Relaxed crystal structures

CuAl3Sb2Se2 (P-4m2), relaxed in HSE06:
{"group": "P-4m2", "cell": {"a": 4.186, "c": 11.66}, "sites": [["Cu", "1a", 0, 0, 0], ["Al", "1d", 0, 0, 0.5], ["Al", "2f", 0.5, 0.5, 0.2278], ["Sb", "2g", 0, 0.5, 0.3633], ["Se", "2g", 0, 0.5, 0.8869]]}

CuAl3Sb2Te2 (P-4m2), relaxed in HSE06:
{"group": "P-4m2", "cell": {"a": 4.319, "c": 12.225}, "sites": [["Cu", "1a", 0, 0, 0], ["Al", "1d", 0, 0, 0.5], ["Al", "2f", 0.5, 0.5, 0.2467], ["Sb", "2g", 0, 0.5, 0.3729], ["Te", "2g", 0, 0.5, 0.8809]]}
